Relaxed structures: F-43m SiC(110) on C2/m BaBiO3(111)

4 cells of SiC(110) on 1 of BaBiO3(111), with [1-10] along [1-10]; the film is strained by +0.3% and −0.4% in the plane and +0.1% along its normal. The learned potential PET-MAD placed the film on the substrate, for up to three pairs of terminations. DFT then relaxed up to 6 Å on each side of the interface, with the rest of the substrate held and the rest of the film rigid, and the same atoms of each slab alone.

The interface (16 Ba, 16 Bi, 48 C, 48 O and 48 Si atoms), relaxed in r2SCAN+rVV10:
176
Lattice="6.1297 0 0 0.0374 8.7178 0 0 0 56" pbc="T T F"
O 1.384 8.537 6.948
O 5.198 4.206 7.003
Bi 3.339 4.167 7.836
Ba 0.077 1.999 7.907
O 3.271 1.897 8.037
Ba 0.174 6.297 7.995
Bi 3.009 8.537 8.142
O 3.076 6.429 8.198
O 4.96 8.492 8.933
O 1.153 3.945 9.403
O 4.202 4.19 9.825
O 1.972 8.65 9.922
O 0.086 6.284 10.831
Bi 6.025 4.185 11.019
Bi 6.055 8.528 11.045
Ba 2.96 2.105 11.057
Ba 2.962 6.267 11.05
O 5.798 2.1 11.264
O 1.617 4.171 12.267
O 4.225 8.228 12.408
O 4.783 4.508 12.733
O 1.262 8.565 12.875
O 3.197 1.941 13.852
Ba 6.014 1.996 14.083
Bi 2.973 4.204 14.11
Ba 6.062 6.412 14.136
Bi 2.992 8.563 14.11
O 2.749 6.466 14.367
O 4.723 8.56 15.344
O 1.164 3.9 15.486
O 1.721 0.18 15.811
O 4.33 4.237 15.952
O 0.173 6.331 16.929
Ba 3.001 2.084 17.213
Bi 6.06 4.235 17.187
Ba 2.99 6.386 17.161
Bi 6.079 8.594 17.187
O 5.818 2.139 17.444
O 1.661 4.233 18.422
O 4.269 8.29 18.563
O 4.827 4.57 18.888
O 1.306 8.627 19.029
O 3.241 2.003 20.007
Ba 6.058 2.058 20.238
Bi 3.017 4.266 20.264
Ba 6.106 6.474 20.29
Bi 3.036 8.625 20.264
O 2.793 6.528 20.522
O 4.767 8.622 21.499
O 1.208 3.962 21.64
O 1.765 0.242 21.965
O 4.374 4.299 22.107
O 0.217 6.393 23.084
Bi 6.104 4.297 23.341
Ba 3.034 6.447 23.315
Bi 6.123 8.656 23.341
Ba 3.045 2.146 23.368
O 5.862 2.201 23.599
O 1.705 4.295 24.576
O 4.314 8.351 24.718
O 4.871 4.632 25.043
O 1.35 8.689 25.184
O 3.261 2.029 26.269
Bi 3.091 4.338 26.401
Bi 3.063 8.654 26.406
Ba 6.135 2.163 26.476
Ba 6.147 6.507 26.484
O 2.884 6.553 26.532
O 4.787 8.583 27.77
O 1.494 4.163 27.967
O 4.647 4.413 27.992
O 1.724 0.119 28.099
O 5.799 2.123 29.116
O 6.152 6.515 29.136
Ba 3.102 2.223 29.277
Ba 3.077 6.542 29.299
Bi 6.081 4.288 29.538
Bi 6.099 8.674 29.527
O 3.954 4.301 30.708
O 4.017 8.639 30.676
Si 3.88 0.669 32.13
C 2.375 1.718 32.178
Si 3.882 5.041 32.153
C 2.381 6.091 32.194
C 5.417 1.655 32.35
Si 0.866 0.831 32.399
Si 0.875 5.193 32.389
C 5.427 6.019 32.358
Si 2.379 2.826 33.655
Si 5.416 2.863 33.72
C 0.841 3.904 33.715
C 3.896 3.931 33.707
Si 2.394 7.19 33.664
Si 5.434 7.223 33.726
C 0.858 8.265 33.724
C 3.916 8.291 33.701
Si 3.882 0.67 35.241
Si 3.901 5.027 35.247
Si 0.827 0.678 35.274
C 2.358 1.768 35.253
C 5.422 1.759 35.275
Si 0.847 5.034 35.27
C 2.378 6.125 35.257
C 5.442 6.116 35.278
Si 2.369 2.848 36.79
Si 5.426 2.851 36.8
C 0.837 3.937 36.799
C 3.9 3.942 36.796
Si 2.388 7.206 36.791
Si 5.445 7.21 36.801
C 0.855 8.296 36.801
C 3.918 8.303 36.793
Si 0.823 0.671 38.336
Si 3.888 0.671 38.336
C 2.359 1.762 38.337
C 5.423 1.762 38.337
Si 0.842 5.03 38.336
Si 3.907 5.03 38.336
C 2.377 6.121 38.337
C 5.442 6.121 38.337
Si 2.365 2.851 39.876
Si 5.43 2.851 39.876
C 0.836 3.942 39.876
C 3.9 3.942 39.876
Si 2.384 7.209 39.876
Si 5.448 7.209 39.876
C 0.854 8.301 39.876
C 3.919 8.301 39.876
Si 0.823 0.671 41.415
Si 3.888 0.671 41.415
C 2.359 1.762 41.415
C 5.423 1.762 41.415
Si 0.842 5.03 41.415
Si 3.907 5.03 41.415
C 2.377 6.121 41.415
C 5.442 6.121 41.415
Si 2.365 2.851 42.955
Si 5.43 2.851 42.955
C 0.836 3.942 42.955
C 3.9 3.942 42.955
Si 2.384 7.209 42.955
Si 5.448 7.209 42.955
C 0.854 8.301 42.955
C 3.919 8.301 42.955
Si 0.824 0.669 44.492
Si 3.889 0.669 44.492
C 2.359 1.758 44.489
C 5.424 1.758 44.489
Si 0.843 5.027 44.492
Si 3.908 5.027 44.492
C 2.378 6.117 44.489
C 5.443 6.117 44.489
Si 2.365 2.854 46.006
Si 5.43 2.854 46.006
C 0.835 3.945 46.033
C 3.9 3.945 46.033
Si 2.383 7.213 46.006
Si 5.448 7.213 46.006
C 0.854 8.304 46.033
C 3.919 8.304 46.033
Si 0.821 0.669 47.612
Si 3.886 0.669 47.612
C 2.356 1.736 47.576
C 5.421 1.736 47.576
Si 0.839 5.028 47.612
Si 3.904 5.028 47.612
C 2.374 6.094 47.576
C 5.439 6.094 47.576
Si 2.362 3.074 48.845
Si 5.427 3.074 48.845
Si 2.381 7.433 48.845
Si 5.446 7.433 48.845
C 0.832 3.903 49.085
C 3.897 3.903 49.085
C 0.85 8.262 49.085
C 3.915 8.262 49.085

The strained slab of F-43m SiC(110) alone (48 C and 48 Si atoms), relaxed in r2SCAN+rVV10:
96
Lattice="6.1297 0 0 0.0374 8.7178 0 0 0 30.24" pbc="T T F"
C 2.374 1.73 6.666
C 5.439 1.73 6.667
C 2.393 6.089 6.666
C 5.458 6.088 6.666
Si 0.841 0.876 6.896
Si 3.906 0.876 6.896
Si 0.86 5.235 6.896
Si 3.925 5.235 6.896
Si 2.381 2.847 8.14
Si 5.446 2.847 8.14
Si 2.4 7.206 8.14
Si 5.465 7.205 8.14
C 0.851 3.915 8.181
C 3.917 3.915 8.181
C 0.87 8.274 8.181
C 3.935 8.273 8.18
Si 0.84 0.679 9.746
Si 3.905 0.678 9.746
C 2.376 1.772 9.73
C 5.44 1.771 9.73
Si 0.859 5.037 9.746
Si 3.924 5.037 9.746
C 2.394 6.131 9.73
C 5.459 6.13 9.731
Si 2.382 2.847 11.268
Si 5.447 2.847 11.268
C 0.853 3.939 11.272
C 3.918 3.939 11.272
Si 2.401 7.206 11.268
Si 5.466 7.206 11.268
C 0.871 8.298 11.272
C 3.936 8.298 11.272
Si 0.841 0.672 12.811
Si 3.905 0.672 12.811
C 2.376 1.763 12.811
C 5.441 1.763 12.811
Si 0.859 5.031 12.811
Si 3.924 5.031 12.811
C 2.395 6.122 12.811
C 5.46 6.122 12.811
Si 2.382 2.851 14.35
Si 5.447 2.851 14.35
C 0.853 3.943 14.35
C 3.918 3.943 14.35
Si 2.401 7.21 14.35
Si 5.466 7.21 14.35
C 0.872 8.301 14.35
C 3.937 8.301 14.35
Si 0.841 0.672 15.889
Si 3.905 0.672 15.889
C 2.376 1.763 15.89
C 5.441 1.763 15.89
Si 0.859 5.031 15.889
Si 3.924 5.031 15.889
C 2.395 6.122 15.89
C 5.46 6.122 15.89
Si 2.382 2.851 17.429
Si 5.447 2.851 17.429
C 0.853 3.943 17.429
C 3.918 3.943 17.429
Si 2.401 7.21 17.429
Si 5.466 7.21 17.429
C 0.872 8.301 17.429
C 3.937 8.301 17.429
Si 0.842 0.669 18.966
Si 3.907 0.669 18.966
C 2.377 1.759 18.963
C 5.442 1.759 18.963
Si 0.86 5.028 18.966
Si 3.925 5.028 18.966
C 2.396 6.118 18.963
C 5.46 6.118 18.963
Si 2.382 2.854 20.48
Si 5.447 2.854 20.48
C 0.853 3.946 20.507
C 3.918 3.946 20.507
Si 2.401 7.213 20.48
Si 5.466 7.213 20.48
C 0.872 8.305 20.507
C 3.936 8.305 20.507
Si 0.838 0.67 22.087
Si 3.903 0.67 22.087
C 2.373 1.736 22.05
C 5.438 1.736 22.05
Si 0.857 5.029 22.087
Si 3.922 5.029 22.087
C 2.392 6.095 22.05
C 5.457 6.095 22.05
Si 2.38 3.075 23.32
Si 5.445 3.075 23.32
Si 2.399 7.434 23.32
Si 5.464 7.434 23.32
C 0.849 3.903 23.559
C 3.914 3.903 23.559
C 0.868 8.262 23.559
C 3.933 8.262 23.559

The interface (16 Ba, 16 Bi, 48 C, 48 O and 48 Si atoms), relaxed in r2SCAN+rVV10:
176
Lattice="6.1297 0 0 0.0374 8.7178 0 0 0 56" pbc="T T F"
O 1.427 4.092 6.724
O 4.74 4.223 6.919
Ba 6.054 2.254 7.842
Bi 3.014 4.151 7.941
Ba 0.032 6.036 7.953
Bi 3.045 8.529 8.004
O 3.19 2.045 8.249
O 2.83 6.242 8.329
O 4.965 8.451 8.791
O 1.217 3.911 9.446
O 4.282 4.214 9.817
O 1.943 8.624 9.784
O 0.09 6.272 10.814
Ba 2.95 2.059 11.026
Ba 2.949 6.283 11.03
Bi 6.07 8.513 10.963
Bi 6.023 4.182 11.055
O 5.821 2.095 11.23
O 1.617 4.171 12.261
O 4.225 8.228 12.402
O 4.783 4.508 12.727
O 1.262 8.565 12.868
O 3.197 1.941 13.846
Ba 6.014 1.996 14.077
Bi 2.973 4.204 14.103
Ba 6.062 6.412 14.129
Bi 2.992 8.563 14.103
O 2.749 6.466 14.36
O 4.723 8.56 15.338
O 1.164 3.9 15.479
O 1.721 0.18 15.804
O 4.33 4.237 15.945
O 0.173 6.331 16.923
Ba 3.001 2.084 17.206
Bi 6.06 4.235 17.18
Ba 2.99 6.386 17.154
Bi 6.079 8.594 17.18
O 5.818 2.139 17.438
O 1.661 4.233 18.415
O 4.269 8.29 18.557
O 4.827 4.57 18.882
O 1.306 8.627 19.023
O 3.241 2.003 20
Ba 6.058 2.058 20.232
Bi 3.017 4.266 20.258
Ba 6.106 6.474 20.284
Bi 3.036 8.625 20.258
O 2.793 6.528 20.515
O 4.767 8.622 21.493
O 1.208 3.962 21.634
O 1.765 0.242 21.959
O 4.374 4.299 22.1
O 0.217 6.393 23.078
Bi 6.104 4.297 23.335
Ba 3.034 6.447 23.309
Bi 6.123 8.656 23.335
Ba 3.045 2.146 23.361
O 5.862 2.201 23.593
O 1.705 4.295 24.57
O 4.314 8.351 24.711
O 4.871 4.632 25.036
O 1.35 8.689 25.178
O 3.253 2.043 26.225
Ba 6.093 2.099 26.397
Bi 3.015 4.364 26.439
Ba 6.142 6.544 26.427
Bi 3.051 8.659 26.375
O 2.79 6.553 26.549
O 1.108 4.162 27.669
O 4.636 8.558 27.788
O 1.677 0.211 28.019
O 4.223 4.501 28.672
O 5.818 2.118 29.14
O 0.279 6.556 29.1
Ba 3.095 2.084 29.375
Bi 6.147 8.704 29.432
Bi 6.137 4.336 29.482
Ba 3.05 6.816 29.515
O 4.42 0.035 30.857
O 1.569 0.063 30.885
Si 1.499 0.877 32.323
Si 4.455 0.855 32.308
C 2.982 1.929 32.364
C 2.973 6.114 32.39
C 6.036 6.132 32.42
C 6.037 1.763 32.52
Si 1.436 5.274 32.683
Si 4.511 5.276 32.691
Si 2.988 7.326 33.84
Si 6.053 7.341 33.843
Si 2.977 2.91 33.883
Si 6.038 2.914 33.936
C 1.463 8.406 33.854
C 4.521 8.402 33.85
C 1.44 3.982 33.957
C 4.512 3.984 33.963
Si 1.438 0.752 35.434
Si 4.487 0.752 35.431
C 2.986 6.237 35.441
C 6.053 6.245 35.448
C 2.965 1.847 35.457
C 6.03 1.83 35.478
Si 1.448 5.144 35.483
Si 4.52 5.147 35.485
Si 2.973 2.935 36.985
Si 6.037 2.936 36.995
C 1.442 4.032 36.997
C 4.51 4.034 36.998
Si 2.992 7.31 36.99
Si 6.057 7.312 36.992
C 1.463 8.395 36.989
C 4.526 8.395 36.988
Si 1.431 0.766 38.532
Si 4.496 0.766 38.532
C 2.967 1.857 38.532
C 6.031 1.857 38.532
Si 1.45 5.125 38.532
Si 4.515 5.125 38.532
C 2.985 6.216 38.532
C 6.05 6.216 38.532
Si 2.973 2.945 40.072
Si 6.038 2.945 40.072
C 1.444 4.037 40.072
C 4.508 4.037 40.072
Si 2.992 7.304 40.072
Si 6.056 7.304 40.072
C 1.462 8.396 40.072
C 4.527 8.396 40.072
Si 1.431 0.766 41.611
Si 4.496 0.766 41.611
C 2.967 1.857 41.611
C 6.031 1.857 41.611
Si 1.45 5.125 41.611
Si 4.515 5.125 41.611
C 2.985 6.216 41.611
C 6.05 6.216 41.611
Si 2.973 2.945 43.15
Si 6.038 2.945 43.15
C 1.444 4.037 43.151
C 4.508 4.037 43.151
Si 2.992 7.304 43.15
Si 6.056 7.304 43.15
C 1.462 8.396 43.151
C 4.527 8.396 43.151
Si 1.432 0.763 44.688
Si 4.497 0.763 44.688
C 2.967 1.853 44.684
C 6.032 1.853 44.684
Si 1.451 5.122 44.688
Si 4.516 5.122 44.688
C 2.986 6.212 44.684
C 6.051 6.212 44.684
Si 2.973 2.949 46.202
Si 6.037 2.949 46.202
C 1.443 4.04 46.228
C 4.508 4.04 46.228
Si 2.991 7.307 46.202
Si 6.056 7.307 46.202
C 1.462 8.399 46.228
C 4.527 8.399 46.228
Si 1.429 0.764 47.808
Si 4.494 0.764 47.808
C 2.964 1.83 47.772
C 6.029 1.83 47.772
Si 1.447 5.123 47.808
Si 4.512 5.123 47.808
C 2.982 6.189 47.772
C 6.047 6.189 47.772
Si 2.97 3.169 49.041
Si 6.035 3.169 49.041
Si 2.989 7.528 49.041
Si 6.054 7.528 49.041
C 1.44 3.997 49.28
C 4.504 3.997 49.28
C 1.458 8.356 49.28
C 4.523 8.356 49.28
